Relaxed structures from a DFT study of SiN(CH3)2 adsorbed on Ni-terminated δ-Ni2Si(100) (axes b < a < c)

They can include metastable forms and reference structures, such as a clean host or a free molecule. Learned potentials proposed many of the starting structures, and made any amorphous part.

A slab (C2H6NNi48Si25), relaxed in rev-vdW-DF2 with the first 32 atoms held:
82
Lattice="10.2355 0 0 -0.551 10.2207 0 0 0 25" pbc="T T F"
Ni 0.311 1.679 6
Ni 7.85 4.234 6
Ni 5.154 6.789 6
Ni 2.457 9.344 6
Ni 4.737 0.949 6.646
Ni 2.041 3.504 6.646
Ni 9.58 6.059 6.646
Ni 6.883 8.614 6.646
Si 9.008 0.055 6.872
Si 6.311 2.61 6.872
Si 3.615 5.165 6.872
Si 0.918 7.72 6.872
Si 2.542 1.332 7.232
Si -0.155 3.887 7.232
Si 7.384 6.443 7.232
Si 4.687 8.998 7.232
Ni 8.507 2.226 7.459
Ni 5.81 4.782 7.459
Ni 3.114 7.337 7.459
Ni 0.417 9.892 7.459
Ni 6.777 0.401 8.104
Ni 4.081 2.956 8.104
Ni 1.384 5.511 8.104
Ni 8.923 8.067 8.104
Ni 0.762 2.154 8.508
Ni 8.3 4.709 8.508
Ni 5.604 7.264 8.508
Ni 2.907 9.819 8.508
Ni 9.268 0.329 9.154
Ni 6.571 2.884 9.154
Ni 3.874 5.439 9.154
Ni 1.178 7.994 9.154
Si 4.994 1.22 9.284
Si 2.296 3.78 9.35
Si 9.839 6.333 9.345
Si 7.145 8.884 9.35
Si 8.73 2.463 9.794
Si 6.035 5.017 9.794
Si 3.336 7.575 9.791
Si 0.642 10.127 9.791
Ni 2.774 1.578 9.921
Ni 0.074 4.134 9.928
Ni 7.618 6.684 9.928
Ni 4.92 9.243 9.921
Ni 7.204 0.827 10.538
Ni 4.483 3.405 10.537
Ni 1.798 5.955 10.54
Ni 9.344 8.504 10.54
Ni 0.341 1.717 11.037
Ni 5.19 6.821 11.037
Ni 7.869 4.254 11.059
Ni 2.491 9.381 11.067
Ni 4.729 0.94 11.49
Ni 2.018 3.48 11.576
Ni 9.55 6.028 11.571
Ni 6.859 8.59 11.577
Si 2.501 1.315 12.236
Si 6.292 2.59 12.19
Ni 3.082 7.299 12.234
Si 4.671 8.956 12.236
Ni 0.381 9.859 12.233
Ni 8.495 2.166 12.255
Si -0.184 3.861 12.255
Ni 5.75 4.766 12.254
Si 3.52 5.081 12.298
Si 7.359 6.412 12.255
Si 0.846 7.644 12.281
Si 8.377 10.176 12.298
Ni 6.677 0.368 12.925
Ni 4.052 2.856 12.924
Ni 1.325 5.468 12.904
Ni 8.883 8.006 12.904
Si 4.894 1.116 14.025
N 4.099 0.282 15.296
H 2.535 1.688 15.434
H 5.027 9.008 15.435
H 3.351 8.433 15.668
H 1.49 10.206 15.669
C 2.837 0.727 15.873
C 4.052 9.263 15.873
H 2.928 0.848 16.966
H 4.168 9.36 16.966

A slab (C2H6NNi48Si25), relaxed in rev-vdW-DF2 with the first 32 atoms held:
82
Lattice="10.2355 0 0 -0.551 10.2207 0 0 0 25" pbc="T T F"
Ni 0.311 1.679 6
Ni 7.85 4.234 6
Ni 5.154 6.789 6
Ni 2.457 9.344 6
Ni 4.737 0.949 6.646
Ni 2.041 3.504 6.646
Ni 9.58 6.059 6.646
Ni 6.883 8.614 6.646
Si 9.008 0.055 6.872
Si 6.311 2.61 6.872
Si 3.615 5.165 6.872
Si 0.918 7.72 6.872
Si 2.542 1.332 7.232
Si -0.155 3.887 7.232
Si 7.384 6.443 7.232
Si 4.687 8.998 7.232
Ni 8.507 2.226 7.459
Ni 5.81 4.782 7.459
Ni 3.114 7.337 7.459
Ni 0.417 9.892 7.459
Ni 6.777 0.401 8.104
Ni 4.081 2.956 8.104
Ni 1.384 5.511 8.104
Ni 8.923 8.067 8.104
Ni 0.762 2.154 8.508
Ni 8.3 4.709 8.508
Ni 5.604 7.264 8.508
Ni 2.907 9.819 8.508
Ni 9.268 0.329 9.154
Ni 6.571 2.884 9.154
Ni 3.874 5.439 9.154
Ni 1.178 7.994 9.154
Si 4.999 1.224 9.343
Si 9.84 6.335 9.343
Si 2.301 3.779 9.373
Si 7.146 8.892 9.392
Si 8.732 2.468 9.793
Si 6.043 5.019 9.777
Si 3.339 7.582 9.777
Si 0.646 10.13 9.793
Ni 2.781 1.578 9.932
Ni 0.078 4.139 9.932
Ni 7.622 6.689 9.951
Ni 4.921 9.249 9.951
Ni 7.205 0.836 10.536
Ni 9.334 8.517 10.536
Ni 4.519 3.429 10.559
Ni 1.833 5.975 10.559
Ni 5.201 6.839 10.934
Ni 0.331 1.7 11.034
Ni 7.837 4.261 11.062
Ni 2.485 9.333 11.062
Ni 4.712 0.948 11.567
Ni 1.966 3.425 11.604
Ni 9.58 6.034 11.567
Ni 6.848 8.577 11.634
Ni 8.475 2.18 12.229
Ni 0.372 9.857 12.229
Si 2.528 1.273 12.265
Si 6.242 2.571 12.279
Si 10.023 3.871 12.264
Ni 5.74 4.807 12.306
Si 3.443 4.984 12.3
Si 7.427 6.389 12.28
Ni 3.143 7.268 12.306
Si 0.883 7.649 12.279
Si 4.632 9.038 12.28
Si 8.373 10.187 12.344
Ni 6.727 0.392 12.903
Ni 4.034 2.877 12.931
Ni 1.307 5.46 12.931
Ni 8.917 8.016 12.903
Si 5.003 6.63 13.394
N 5.364 7.009 15.025
H 6.877 5.552 15.21
H 3.823 8.438 15.212
C 6.53 6.467 15.71
H 7.364 7.197 15.721
C 4.756 8.142 15.711
H 5.438 9.017 15.723
H 6.27 6.221 16.753
H 4.526 7.868 16.754

A slab (C2H6NNi48Si25), relaxed in rev-vdW-DF2 with the first 32 atoms held:
82
Lattice="10.2355 0 0 -0.551 10.2207 0 0 0 25" pbc="T T F"
Ni 0.311 1.679 6
Ni 7.85 4.234 6
Ni 5.154 6.789 6
Ni 2.457 9.344 6
Ni 4.737 0.949 6.646
Ni 2.041 3.504 6.646
Ni 9.58 6.059 6.646
Ni 6.883 8.614 6.646
Si 9.008 0.055 6.872
Si 6.311 2.61 6.872
Si 3.615 5.165 6.872
Si 0.918 7.72 6.872
Si 2.542 1.332 7.232
Si -0.155 3.887 7.232
Si 7.384 6.443 7.232
Si 4.687 8.998 7.232
Ni 8.507 2.226 7.459
Ni 5.81 4.782 7.459
Ni 3.114 7.337 7.459
Ni 0.417 9.892 7.459
Ni 6.777 0.401 8.104
Ni 4.081 2.956 8.104
Ni 1.384 5.511 8.104
Ni 8.923 8.067 8.104
Ni 0.762 2.154 8.508
Ni 8.3 4.709 8.508
Ni 5.604 7.264 8.508
Ni 2.907 9.819 8.508
Ni 9.268 0.329 9.154
Ni 6.571 2.884 9.154
Ni 3.874 5.439 9.154
Ni 1.178 7.994 9.154
Si 2.28 3.748 9.287
Si 9.821 6.344 9.348
Si 5.003 1.208 9.368
Si 7.143 8.892 9.377
Si 6.07 5.05 9.713
Si 3.355 7.598 9.742
Si 8.714 2.484 9.813
Si 0.662 10.124 9.811
Ni 0.064 4.142 9.921
Ni 2.784 1.566 9.954
Ni 7.625 6.698 9.97
Ni 4.922 9.249 9.971
Ni 7.204 0.831 10.539
Ni 4.637 3.361 10.546
Ni 9.334 8.523 10.539
Ni 1.722 6.053 10.577
Ni 5.212 6.822 10.997
Ni 0.315 1.699 11.053
Ni 7.71 4.289 11.149
Ni 2.525 9.241 11.143
Ni 1.967 3.461 11.511
Si 3.575 5.122 11.527
Ni 4.692 0.958 11.618
Ni 9.56 6.027 11.594
Ni 6.864 8.602 11.616
Ni 8.439 2.206 12.227
Si 10.014 3.873 12.239
Ni 0.4 9.851 12.227
Si 2.514 1.325 12.296
Si 6.193 2.628 12.319
Si 7.353 6.429 12.316
Si 0.926 7.628 12.28
Si 4.665 8.973 12.308
Si 8.392 10.215 12.313
Ni 3.218 7.147 12.482
Ni 5.621 4.897 12.587
Ni 6.721 0.399 12.899
Ni 3.943 3.068 12.92
Ni 8.922 8.024 12.893
Ni 1.395 5.418 12.981
Si 3.546 5.078 13.953
N 1.986 5.217 14.919
H 1.714 3.12 15.014
H 2.228 7.295 15.267
C 1.479 4.014 15.606
H 0.386 4.091 15.72
C 1.759 6.423 15.742
H 0.677 6.614 15.83
H 1.938 3.918 16.605
H 2.18 6.281 16.752

A slab (C2H6NNi48Si25), relaxed in rev-vdW-DF2 with the first 32 atoms held:
82
Lattice="10.2355 0 0 -0.551 10.2207 0 0 0 25" pbc="T T F"
Ni 0.311 1.679 6
Ni 7.85 4.234 6
Ni 5.154 6.789 6
Ni 2.457 9.344 6
Ni 4.737 0.949 6.646
Ni 2.041 3.504 6.646
Ni 9.58 6.059 6.646
Ni 6.883 8.614 6.646
Si 9.008 0.055 6.872
Si 6.311 2.61 6.872
Si 3.615 5.165 6.872
Si 0.918 7.72 6.872
Si 2.542 1.332 7.232
Si -0.155 3.887 7.232
Si 7.384 6.443 7.232
Si 4.687 8.998 7.232
Ni 8.507 2.226 7.459
Ni 5.81 4.782 7.459
Ni 3.114 7.337 7.459
Ni 0.417 9.892 7.459
Ni 6.777 0.401 8.104
Ni 4.081 2.956 8.104
Ni 1.384 5.511 8.104
Ni 8.923 8.067 8.104
Ni 0.762 2.154 8.508
Ni 8.3 4.709 8.508
Ni 5.604 7.264 8.508
Ni 2.907 9.819 8.508
Ni 9.268 0.329 9.154
Ni 6.571 2.884 9.154
Ni 3.874 5.439 9.154
Ni 1.178 7.994 9.154
Si 4.997 1.223 9.345
Si 2.303 3.774 9.35
Si 9.837 6.33 9.283
Si 7.139 8.891 9.35
Si 8.729 2.464 9.791
Si 6.036 5.016 9.791
Si 3.337 7.573 9.794
Si 0.641 10.127 9.794
Ni 2.775 1.573 9.928
Ni 0.078 4.133 9.92
Ni 7.616 6.688 9.92
Ni 4.915 9.244 9.928
Ni 7.191 0.845 10.54
Ni 4.501 3.393 10.54
Ni 1.81 5.937 10.538
Ni 9.325 8.515 10.539
Ni 0.348 1.71 11.037
Ni 5.183 6.827 11.037
Ni 7.884 4.269 11.067
Ni 2.476 9.364 11.059
Ni 9.571 6.05 11.488
Ni 4.708 0.917 11.571
Ni 2.017 3.48 11.576
Ni 6.86 8.589 11.576
Ni 8.476 2.188 12.233
Si -0.171 3.845 12.234
Ni 5.773 4.748 12.233
Si 7.343 6.424 12.234
Si 0.898 7.699 12.19
Si 2.516 1.301 12.255
Si 6.239 2.534 12.282
Si 3.534 5.066 12.299
Ni 3.101 7.276 12.255
Si 4.658 8.97 12.255
Ni 0.357 9.876 12.255
Si 8.362 10.189 12.299
Ni 6.718 0.357 12.905
Ni 4.04 2.895 12.904
Ni 1.283 5.478 12.925
Ni 8.895 7.963 12.926
Si 9.728 6.215 14.023
N 8.923 5.362 15.276
H 0.171 3.871 15.416
H 7.348 6.756 15.417
H 8.73 3.285 15.613
H 6.861 5.048 15.614
C 9.424 4.116 15.842
C 7.65 5.79 15.843
H 9.523 4.196 16.938
H 7.725 5.892 16.939

A slab (C2H6NNi48Si25), relaxed in rev-vdW-DF2 with the first 32 atoms held:
82
Lattice="10.2355 0 0 -0.551 10.2207 0 0 0 25" pbc="T T F"
Ni 0.311 1.679 6
Ni 7.85 4.234 6
Ni 5.154 6.789 6
Ni 2.457 9.344 6
Ni 4.737 0.949 6.646
Ni 2.041 3.504 6.646
Ni 9.58 6.059 6.646
Ni 6.883 8.614 6.646
Si 9.008 0.055 6.872
Si 6.311 2.61 6.872
Si 3.615 5.165 6.872
Si 0.918 7.72 6.872
Si 2.542 1.332 7.232
Si -0.155 3.887 7.232
Si 7.384 6.443 7.232
Si 4.687 8.998 7.232
Ni 8.507 2.226 7.459
Ni 5.81 4.782 7.459
Ni 3.114 7.337 7.459
Ni 0.417 9.892 7.459
Ni 6.777 0.401 8.104
Ni 4.081 2.956 8.104
Ni 1.384 5.511 8.104
Ni 8.923 8.067 8.104
Ni 0.762 2.154 8.508
Ni 8.3 4.709 8.508
Ni 5.604 7.264 8.508
Ni 2.907 9.819 8.508
Ni 9.268 0.329 9.154
Ni 6.571 2.884 9.154
Ni 3.874 5.439 9.154
Ni 1.178 7.994 9.154
Si 5.009 1.205 9.349
Si 2.272 3.756 9.286
Si 9.824 6.339 9.367
Si 7.146 8.889 9.376
Si 6.058 5.036 9.74
Si 3.367 7.611 9.714
Si 8.724 2.484 9.811
Si 0.663 10.113 9.813
Ni 2.785 1.565 9.921
Ni 0.066 4.142 9.953
Ni 7.622 6.69 9.97
Ni 4.929 9.252 9.97
Ni 7.211 0.836 10.538
Ni 1.757 6.088 10.546
Ni 9.329 8.515 10.539
Ni 4.605 3.323 10.579
Ni 5.183 6.848 10.996
Ni 0.33 1.684 11.053
Ni 7.738 4.297 11.147
Ni 2.519 9.209 11.148
Ni 2.002 3.428 11.511
Si 3.572 5.124 11.526
Ni 4.706 0.928 11.595
Ni 9.589 6.015 11.616
Ni 6.871 8.596 11.615
Si 2.53 1.265 12.239
Ni 8.466 2.208 12.227
Ni 0.399 9.823 12.226
Si 6.216 2.615 12.286
Si -0.161 3.861 12.294
Si 7.359 6.42 12.307
Si 0.941 7.604 12.318
Si 4.675 8.967 12.315
Si 8.399 10.208 12.313
Ni 5.609 4.879 12.491
Ni 3.239 7.155 12.585
Ni 6.734 0.399 12.893
Ni 1.502 5.381 12.918
Ni 8.922 8.011 12.898
Ni 3.985 2.96 12.984
Si 3.529 5.09 13.953
N 3.739 3.541 14.924
H 1.656 3.166 14.998
H 5.799 3.887 15.292
C 2.554 2.975 15.598
H 2.685 1.887 15.713
H 5.19 2.303 15.845
C 4.946 3.374 15.757
H 2.425 3.428 16.597
H 4.774 3.787 16.766
